Relaxed structures from a DFT study of Zn on Ti's site at the prismatic ⟨a⟩ edge dislocation in Ti (P63/mmc)

They can include metastable forms and reference structures, such as a clean host or a free molecule. Learned potentials proposed many of the starting structures, and made any amorphous part.

The defect in the dipole's cell (Ti647Zn), relaxed in PBEsol with the first 424 atoms held:
648
Lattice="39.0903 0 0 1.3669 30.2865 0 0 0 9.1859" pbc="T T T"
Ti 26.39 1.419 0.001
Ti 23.411 1.481 0.001
Ti 20.424 1.571 0.001
Ti 2.349 1.72 0.001
Ti 17.387 1.731 0.001
Ti 5.351 1.794 0.001
Ti 8.366 1.8 0.001
Ti 11.387 1.804 0.001
Ti 14.396 1.802 0.001
Ti 24.913 3.932 0.001
Ti 27.893 3.876 0.001
Ti 30.874 3.868 0.001
Ti 33.861 3.909 0.001
Ti 21.937 4.013 0.001
Ti 36.849 3.979 0.001
Ti 0.764 4.079 0.001
Ti 18.945 4.115 0.001
Ti 3.854 4.269 0.001
Ti 6.862 4.295 0.001
Ti 9.87 4.295 0.001
Ti 12.877 4.305 0.001
Ti 15.878 4.289 0.001
Ti 26.432 6.398 0.001
Ti 29.382 6.362 0.001
Ti 32.337 6.375 0.001
Ti 35.302 6.436 0.001
Ti 23.477 6.478 0.001
Ti 38.282 6.525 0.001
Ti 2.228 6.642 0.002
Ti 20.506 6.574 0.001
Ti 17.483 6.685 0.001
Ti 5.391 6.898 0.001
Ti 8.375 6.884 0.002
Ti 11.351 6.891 0.001
Ti 14.333 6.92 0.001
Ti 27.943 8.894 0.002
Ti 30.827 8.877 0.002
Ti 33.71 8.913 0.002
Ti 25.071 8.961 0.001
Ti 36.578 9 0.001
Ti 22.211 9.059 0.001
Ti 39.423 9.109 0.001
Ti 19.377 9.171 0.001
Ti 3.113 9.296 0.001
Ti 16.602 9.344 0.001
Ti 5.839 9.607 0.001
Ti 8.523 9.632 0
Ti 11.192 9.638 0.001
Ti 13.875 9.627 0
Ti 29.385 11.42 0.002
Ti 26.554 11.479 0.002
Ti 23.729 11.575 0.001
Ti 20.923 11.703 0.001
Ti 1.561 11.802 0.001
Ti 18.141 11.864 0.001
Ti 4.327 12.024 0.001
Ti 15.372 12.058 0
Ti 7.117 12.158 0
Ti 9.85 12.176 0
Ti 12.583 12.172 0
Ti 25.189 14.102 0.001
Ti 22.401 14.231 0.001
Ti 19.621 14.385 0.001
Ti 16.836 14.532 0
Ti 5.649 14.619 0
Ti 14.035 14.642 0
Ti 8.451 14.713 0
Ti 11.234 14.721 0
Ti 23.858 16.759 0.001
Ti 21.082 16.904 0.001
Ti 18.288 17.035 0.001
Ti 15.478 17.134 0
Ti 7.008 17.199 0
Ti 12.66 17.216 0
Ti 9.834 17.254 0
Ti 22.557 19.407 0.001
Ti 19.756 19.527 0.001
Ti 16.933 19.626 0.001
Ti 8.393 19.742 0
Ti 14.098 19.705 0
Ti 11.25 19.751 0
Ti 21.252 21.999 0.001
Ti 18.423 22.095 0.001
Ti 9.806 22.24 0
Ti 12.693 22.23 0
Ti 15.567 22.177 0
Ti 23.085 24.453 0.001
Ti 17.145 24.63 0.001
Ti 20.098 24.551 0.001
Ti 8.299 24.703 0.001
Ti 11.252 24.716 0.001
Ti 14.201 24.69 0
Ti 21.702 26.948 0.001
Ti 6.763 27.138 0.001
Ti 15.732 27.129 0.001
Ti 18.709 27.059 0.001
Ti 9.754 27.17 0.001
Ti 12.748 27.167 0.001
Ti 23.264 29.322 0.001
Ti 20.234 29.476 0.001
Ti 5.241 29.573 0.001
Ti 8.236 29.614 0.001
Ti 11.249 29.623 0.001
Ti 14.257 29.614 0.001
Ti 17.243 29.571 0.001
Ti 24.876 0.684 2.297
Ti 21.884 0.766 2.297
Ti 0.867 0.935 2.298
Ti 18.854 0.921 2.297
Ti 3.864 1.004 2.298
Ti 6.856 1.041 2.298
Ti 9.875 1.048 2.298
Ti 12.889 1.037 2.298
Ti 15.872 0.995 2.297
Ti 26.385 3.129 2.298
Ti 29.379 3.104 2.298
Ti 32.376 3.125 2.298
Ti 23.403 3.187 2.298
Ti 35.368 3.178 2.298
Ti 20.412 3.292 2.297
Ti 38.373 3.281 2.298
Ti 2.346 3.454 2.298
Ti 5.339 3.489 2.298
Ti 8.357 3.471 2.298
Ti 11.383 3.473 2.298
Ti 14.395 3.491 2.297
Ti 17.376 3.454 2.297
Ti 24.949 5.619 2.298
Ti 27.9 5.572 2.298
Ti 30.854 5.567 2.298
Ti 33.814 5.604 2.298
Ti 22 5.694 2.297
Ti 36.776 5.669 2.298
Ti 0.678 5.772 2.298
Ti 19.022 5.796 2.297
Ti 3.771 5.925 2.298
Ti 6.843 5.861 2.298
Ti 9.865 5.852 2.298
Ti 12.887 5.869 2.298
Ti 15.95 5.94 2.297
Ti 29.377 8.042 2.298
Ti 23.627 8.146 2.298
Ti 26.494 8.072 2.298
Ti 32.266 8.056 2.298
Ti 35.148 8.111 2.298
Ti 20.787 8.239 2.297
Ti 38.002 8.199 2.298
Ti 1.756 8.311 2.298
Ti 7.156 8.42 2.299
Ti 9.861 8.409 2.297
Ti 12.566 8.43 2.298
Ti 17.958 8.35 2.297
Ti 4.507 8.522 2.297
Ti 15.214 8.545 2.297
Ti 27.948 10.547 2.298
Ti 30.805 10.533 2.298
Ti 25.107 10.613 2.298
Ti 22.278 10.708 2.297
Ti 19.467 10.822 2.297
Ti 39.325 10.765 2.298
Ti 3.027 10.933 2.298
Ti 8.491 11.031 2.296
Ti 11.216 11.036 2.297
Ti 16.682 10.976 2.297
Ti 5.783 11.106 2.297
Ti 13.925 11.126 2.296
Ti 26.55 13.103 2.298
Ti 23.738 13.198 2.298
Ti 20.94 13.322 2.297
Ti 18.159 13.468 2.297
Ti 4.312 13.583 2.297
Ti 15.382 13.616 2.296
Ti 7.101 13.678 2.296
Ti 9.845 13.676 2.296
Ti 12.59 13.691 2.296
Ti 22.398 15.835 2.297
Ti 19.62 15.993 2.297
Ti 16.836 16.133 2.297
Ti 5.642 16.208 2.297
Ti 14.029 16.231 2.296
Ti 8.444 16.283 2.297
Ti 11.225 16.29 2.296
Ti 21.103 18.517 2.297
Ti 18.306 18.656 2.297
Ti 6.988 18.82 2.297
Ti 12.653 18.835 2.297
Ti 15.484 18.76 2.297
Ti 9.82 18.866 2.297
Ti 22.653 21.05 2.297
Ti 19.839 21.173 2.297
Ti 16.987 21.277 2.297
Ti 8.358 21.395 2.297
Ti 11.242 21.402 2.297
Ti 14.12 21.357 2.297
Ti 21.61 23.662 2.297
Ti 15.668 23.847 2.297
Ti 18.626 23.76 2.297
Ti 9.772 23.919 2.297
Ti 12.721 23.905 2.297
Ti 23.175 26.125 2.297
Ti 20.179 26.227 2.297
Ti 17.201 26.312 2.297
Ti 8.265 26.399 2.297
Ti 11.247 26.414 2.297
Ti 14.226 26.38 2.297
Ti 24.735 28.515 2.297
Ti 21.695 28.668 2.297
Ti 6.75 28.849 2.297
Ti 15.731 28.833 2.297
Ti 18.706 28.764 2.297
Ti 9.744 28.885 2.297
Ti 12.745 28.879 2.297
Ti 26.39 1.419 4.594
Ti 23.411 1.481 4.594
Ti 20.424 1.571 4.594
Ti 2.349 1.72 4.594
Ti 17.387 1.73 4.594
Ti 5.351 1.794 4.594
Ti 8.366 1.8 4.594
Ti 11.387 1.803 4.594
Ti 14.396 1.802 4.594
Ti 24.913 3.932 4.594
Ti 27.893 3.875 4.594
Ti 30.874 3.868 4.594
Ti 33.861 3.909 4.594
Ti 21.937 4.013 4.594
Ti 36.849 3.979 4.594
Ti 0.764 4.079 4.594
Ti 18.945 4.115 4.594
Ti 3.854 4.269 4.594
Ti 6.862 4.295 4.594
Ti 9.87 4.295 4.594
Ti 12.877 4.305 4.594
Ti 15.878 4.289 4.594
Ti 26.432 6.398 4.594
Ti 29.382 6.362 4.594
Ti 32.337 6.375 4.594
Ti 35.302 6.436 4.594
Ti 23.477 6.478 4.594
Ti 38.282 6.525 4.594
Ti 2.228 6.642 4.595
Ti 20.506 6.574 4.594
Ti 17.483 6.685 4.594
Ti 5.39 6.898 4.594
Ti 8.375 6.884 4.595
Ti 11.351 6.89 4.594
Ti 14.332 6.92 4.594
Ti 27.943 8.894 4.594
Ti 30.827 8.877 4.595
Ti 33.71 8.913 4.595
Ti 25.071 8.961 4.594
Ti 36.578 9 4.594
Ti 22.211 9.059 4.594
Ti 39.423 9.109 4.594
Ti 19.377 9.171 4.594
Ti 3.113 9.296 4.594
Ti 16.602 9.344 4.594
Ti 5.839 9.607 4.594
Ti 8.523 9.632 4.593
Ti 11.192 9.638 4.594
Ti 13.875 9.628 4.593
Ti 29.385 11.419 4.595
Ti 26.554 11.479 4.594
Ti 23.729 11.575 4.594
Ti 20.923 11.703 4.594
Ti 1.561 11.802 4.594
Ti 18.142 11.864 4.594
Ti 4.327 12.024 4.593
Ti 15.372 12.058 4.593
Ti 7.117 12.158 4.593
Ti 9.85 12.176 4.593
Ti 12.583 12.172 4.593
Ti 25.189 14.102 4.594
Ti 22.401 14.23 4.594
Ti 19.621 14.385 4.594
Ti 16.836 14.532 4.593
Ti 5.649 14.619 4.593
Ti 14.035 14.642 4.593
Ti 8.451 14.714 4.593
Ti 11.234 14.721 4.593
Ti 23.858 16.759 4.594
Ti 21.082 16.904 4.594
Ti 18.288 17.035 4.594
Ti 15.478 17.134 4.593
Ti 7.008 17.199 4.593
Ti 12.66 17.216 4.593
Ti 9.834 17.254 4.593
Ti 22.557 19.407 4.594
Ti 19.756 19.527 4.594
Ti 16.933 19.626 4.593
Ti 8.393 19.742 4.593
Ti 14.098 19.705 4.593
Ti 11.25 19.751 4.593
Ti 21.252 21.999 4.594
Ti 18.423 22.095 4.593
Ti 9.806 22.24 4.593
Ti 12.693 22.23 4.593
Ti 15.567 22.177 4.593
Ti 23.085 24.453 4.594
Ti 17.145 24.63 4.593
Ti 20.098 24.551 4.594
Ti 8.299 24.703 4.593
Ti 11.252 24.716 4.593
Ti 14.201 24.69 4.593
Ti 21.702 26.948 4.594
Ti 6.763 27.138 4.594
Ti 15.732 27.129 4.594
Ti 18.709 27.059 4.594
Ti 9.754 27.17 4.594
Ti 12.748 27.167 4.594
Ti 23.264 29.322 4.594
Ti 20.234 29.476 4.594
Ti 5.241 29.573 4.594
Ti 8.236 29.614 4.594
Ti 11.249 29.623 4.594
Ti 14.257 29.615 4.594
Ti 17.243 29.571 4.594
Ti 24.876 0.684 6.89
Ti 21.884 0.766 6.89
Ti 0.867 0.935 6.891
Ti 18.854 0.92 6.89
Ti 3.864 1.004 6.89
Ti 6.856 1.041 6.891
Ti 9.875 1.048 6.891
Ti 12.889 1.037 6.89
Ti 15.872 0.995 6.89
Ti 26.385 3.129 6.891
Ti 29.379 3.104 6.891
Ti 32.376 3.125 6.891
Ti 23.403 3.187 6.89
Ti 35.368 3.178 6.891
Ti 20.412 3.292 6.89
Ti 38.373 3.281 6.891
Ti 2.346 3.454 6.891
Ti 5.339 3.489 6.891
Ti 8.357 3.471 6.891
Ti 11.383 3.473 6.891
Ti 14.395 3.491 6.89
Ti 17.376 3.454 6.89
Ti 24.949 5.619 6.891
Ti 27.901 5.572 6.891
Ti 30.854 5.567 6.891
Ti 33.814 5.604 6.891
Ti 22 5.694 6.89
Ti 36.776 5.669 6.891
Ti 0.678 5.773 6.891
Ti 19.022 5.796 6.89
Ti 3.771 5.925 6.891
Ti 6.843 5.861 6.89
Ti 9.865 5.852 6.891
Ti 12.887 5.869 6.891
Ti 15.95 5.94 6.89
Ti 29.377 8.042 6.891
Ti 23.627 8.146 6.891
Ti 26.494 8.072 6.891
Ti 32.266 8.056 6.891
Ti 35.148 8.111 6.891
Ti 20.787 8.239 6.89
Ti 38.002 8.199 6.891
Ti 1.756 8.311 6.891
Ti 7.156 8.42 6.893
Ti 9.861 8.409 6.89
Ti 12.566 8.43 6.89
Ti 17.958 8.35 6.89
Ti 4.507 8.522 6.89
Ti 15.214 8.545 6.89
Ti 27.948 10.547 6.891
Ti 30.805 10.533 6.891
Ti 25.107 10.613 6.891
Ti 22.278 10.708 6.89
Ti 19.467 10.822 6.89
Ti 39.325 10.765 6.891
Ti 3.027 10.933 6.891
Ti 8.491 11.031 6.889
Ti 11.216 11.037 6.89
Ti 16.682 10.977 6.89
Ti 5.783 11.106 6.89
Ti 13.925 11.126 6.889
Ti 26.55 13.103 6.891
Ti 23.738 13.198 6.891
Ti 20.94 13.322 6.89
Ti 18.159 13.468 6.89
Ti 4.312 13.583 6.89
Ti 15.382 13.616 6.889
Ti 7.101 13.678 6.889
Ti 9.845 13.676 6.89
Ti 12.59 13.691 6.889
Ti 22.398 15.835 6.89
Ti 19.62 15.993 6.89
Ti 16.835 16.133 6.89
Ti 5.642 16.209 6.89
Ti 14.029 16.231 6.89
Ti 8.444 16.283 6.89
Ti 11.226 16.29 6.89
Ti 21.103 18.517 6.89
Ti 18.306 18.656 6.89
Ti 6.988 18.82 6.89
Ti 12.653 18.835 6.89
Ti 15.484 18.76 6.89
Ti 9.82 18.866 6.89
Ti 22.653 21.05 6.89
Ti 19.839 21.173 6.89
Ti 16.987 21.277 6.89
Ti 8.358 21.395 6.89
Ti 11.242 21.402 6.89
Ti 14.12 21.357 6.89
Ti 21.61 23.662 6.89
Ti 15.668 23.847 6.89
Ti 18.626 23.76 6.89
Ti 9.772 23.919 6.89
Ti 12.721 23.905 6.89
Ti 23.175 26.124 6.89
Ti 20.179 26.227 6.89
Ti 17.201 26.312 6.89
Ti 8.265 26.399 6.89
Ti 11.247 26.414 6.89
Ti 14.226 26.38 6.89
Ti 24.735 28.515 6.89
Ti 21.695 28.668 6.89
Ti 6.75 28.849 6.89
Ti 15.731 28.832 6.89
Ti 18.706 28.764 6.89
Ti 9.744 28.885 6.89
Ti 12.745 28.879 6.89
Ti 29.392 1.381 0.001
Ti 32.386 1.405 0.001
Ti 35.372 1.463 0.001
Ti 38.371 1.542 0.002
Ti 32.226 11.429 0.002
Ti 35.055 11.508 0.001
Ti 37.873 11.629 0.001
Ti 27.995 14.015 0.002
Ti 30.788 13.967 0.001
Ti 33.586 14.031 0.001
Ti 36.389 14.137 0.001
Ti 39.156 14.328 0.001
Ti 2.848 14.494 0.001
Ti 26.633 16.629 0.001
Ti 29.413 16.574 0.002
Ti 32.154 16.573 0.001
Ti 34.916 16.638 0.001
Ti 37.678 16.843 0.001
Ti 1.375 16.995 0.001
Ti 4.187 17.103 0.001
Ti 28.074 19.155 0.001
Ti 30.789 19.215 0.001
Ti 33.482 19.179 0
Ti 25.33 19.262 0.001
Ti 36.19 19.301 0.001
Ti 38.953 19.484 0.001
Ti 2.7 19.593 0.001
Ti 5.544 19.678 0
Ti 26.779 21.733 -0.001
Zn 34.648 21.689 0.001
Ti 24.063 21.887 0.001
Ti 32.081 21.896 -0.001
Ti 1.185 22.048 0.001
Ti 37.427 22.018 0.001
Ti 4.031 22.137 0.001
Ti 6.913 22.208 0.001
Ti 35.495 24.216 0.001
Ti 26.202 24.338 0.001
Ti 29.248 24.413 0.001
Ti 32.274 24.427 0
Ti 38.481 24.482 0.001
Ti 2.391 24.59 0.001
Ti 5.35 24.653 0.001
Ti 33.813 26.721 0.001
Ti 24.739 26.789 0.001
Ti 27.733 26.785 0.001
Ti 30.775 26.796 0.001
Ti 36.788 26.784 0.001
Ti 39.885 26.975 0.001
Ti 3.782 27.077 0.001
Ti 29.245 29.221 0.001
Ti 32.276 29.212 0.001
Ti 35.282 29.241 0.001
Ti 26.249 29.257 0.001
Ti 38.259 29.296 0.001
Ti 2.244 29.487 0.001
Ti 36.042 21.014 2.243
Ti 30.899 0.648 2.299
Ti 27.873 0.655 2.296
Ti 33.894 0.678 2.297
Ti 36.891 0.763 2.297
Ti 33.662 10.571 2.298
Ti 36.503 10.656 2.297
Ti 29.372 13.036 2.298
Ti 32.209 13.049 2.298
Ti 35.034 13.132 2.297
Ti 37.846 13.247 2.298
Ti 1.537 13.414 2.297
Ti 30.778 15.537 2.293
Ti 27.98 15.596 2.297
Ti 33.58 15.608 2.307
Ti 25.185 15.697 2.297
Ti 36.383 15.726 2.296
Ti 39.152 15.93 2.298
Ti 2.835 16.097 2.298
Ti 29.413 18.087 2.297
Ti 32.141 18.076 2.292
Ti 26.644 18.169 2.297
Ti 34.908 18.201 2.295
Ti 23.877 18.347 2.297
Ti 37.654 18.445 2.307
Ti 1.333 18.617 2.292
Ti 4.152 18.731 2.295
Ti 28.117 20.615 2.301
Ti 30.783 20.64 2.278
Ti 25.408 20.861 2.297
Ti 38.833 21.134 2.286
Ti 2.598 21.24 2.3
Ti 5.473 21.332 2.297
Ti 27.789 23.342 2.299
Ti 33.733 23.331 2.278
Ti 30.765 23.382 2.295
Ti 24.649 23.554 2.297
Ti 39.983 23.725 2.293
Ti 3.862 23.812 2.294
Ti 6.821 23.884 2.298
Ti 35.268 25.945 2.28
Ti 26.248 25.973 2.297
Ti 29.251 25.972 2.295
Ti 32.269 25.973 2.308
Ti 38.406 26.193 2.296
Ti 2.303 26.272 2.303
Ti 5.284 26.344 2.297
Ti 27.733 28.468 2.299
Ti 30.753 28.475 2.298
Ti 33.783 28.452 2.286
Ti 36.772 28.513 2.308
Ti 39.861 28.709 2.295
Ti 3.766 28.79 2.297
Ti 33.422 20.566 2.354
Ti 36.992 23.65 2.359
Ti 29.39 1.381 4.594
Ti 32.387 1.413 4.594
Ti 35.371 1.458 4.594
Ti 38.37 1.543 4.594
Ti 32.224 11.427 4.594
Ti 35.058 11.505 4.594
Ti 37.872 11.626 4.594
Ti 27.992 14.013 4.595
Ti 30.787 13.968 4.594
Ti 33.589 14.018 4.594
Ti 36.387 14.138 4.594
Ti 39.157 14.324 4.594
Ti 2.848 14.493 4.594
Ti 26.632 16.628 4.594
Ti 29.41 16.567 4.594
Ti 32.13 16.551 4.594
Ti 34.937 16.646 4.594
Ti 37.679 16.837 4.594
Ti 1.377 16.996 4.594
Ti 4.191 17.101 4.593
Ti 28.07 19.148 4.594
Ti 33.464 19.079 4.593
Ti 30.781 19.244 4.594
Ti 25.331 19.26 4.594
Ti 36.182 19.37 4.594
Ti 38.994 19.481 4.594
Ti 2.711 19.581 4.594
Ti 5.544 19.677 4.593
Ti 26.783 21.733 4.592
Ti 34.723 21.715 4.592
Ti 24.063 21.887 4.593
Ti 29.429 21.852 4.593
Ti 32.111 21.859 4.592
Ti 37.432 21.915 4.594
Ti 1.172 22.051 4.594
Ti 4.036 22.139 4.593
Ti 6.914 22.207 4.593
Ti 26.2 24.338 4.594
Ti 35.3 24.322 4.594
Ti 29.254 24.413 4.594
Ti 32.29 24.404 4.594
Ti 38.537 24.501 4.594
Ti 2.402 24.577 4.594
Ti 5.347 24.653 4.594
Ti 36.777 26.739 4.595
Ti 24.74 26.789 4.594
Ti 27.731 26.782 4.594
Ti 30.758 26.797 4.593
Ti 33.814 26.781 4.594
Ti 39.876 26.986 4.594
Ti 3.787 27.079 4.594
Ti 29.246 29.227 4.594
Ti 32.284 29.21 4.594
Ti 35.259 29.249 4.594
Ti 26.246 29.258 4.594
Ti 38.266 29.298 4.594
Ti 2.243 29.485 4.594
Ti 33.422 20.565 6.832
Ti 36.992 23.65 6.829
Ti 30.899 0.648 6.889
Ti 27.873 0.655 6.892
Ti 33.893 0.677 6.892
Ti 36.891 0.763 6.892
Ti 33.662 10.571 6.891
Ti 36.503 10.656 6.892
Ti 29.372 13.037 6.891
Ti 32.209 13.049 6.891
Ti 35.034 13.132 6.892
Ti 37.846 13.247 6.891
Ti 1.537 13.414 6.891
Ti 30.778 15.537 6.895
Ti 27.98 15.596 6.892
Ti 33.58 15.608 6.882
Ti 25.185 15.697 6.891
Ti 36.383 15.726 6.892
Ti 39.153 15.93 6.89
Ti 2.835 16.097 6.89
Ti 29.414 18.087 6.891
Ti 32.142 18.076 6.896
Ti 26.644 18.169 6.892
Ti 34.908 18.201 6.893
Ti 23.877 18.347 6.89
Ti 37.653 18.445 6.881
Ti 1.333 18.617 6.896
Ti 4.152 18.732 6.893
Ti 28.118 20.615 6.887
Ti 30.783 20.64 6.91
Ti 25.408 20.86 6.889
Ti 36.041 21.015 6.944
Ti 38.832 21.134 6.902
Ti 2.598 21.24 6.887
Ti 5.473 21.333 6.89
Ti 27.789 23.342 6.89
Ti 33.733 23.33 6.909
Ti 30.765 23.382 6.893
Ti 24.649 23.554 6.891
Ti 39.983 23.725 6.895
Ti 3.863 23.811 6.893
Ti 6.821 23.884 6.889
Ti 35.268 25.945 6.908
Ti 26.249 25.973 6.891
Ti 29.251 25.972 6.892
Ti 32.269 25.973 6.878
Ti 38.407 26.193 6.892
Ti 2.303 26.272 6.885
Ti 5.284 26.344 6.891
Ti 27.733 28.469 6.889
Ti 30.753 28.474 6.889
Ti 33.783 28.452 6.903
Ti 36.772 28.514 6.881
Ti 39.861 28.709 6.893
Ti 3.766 28.79 6.891
Ti 29.419 21.852 9.185
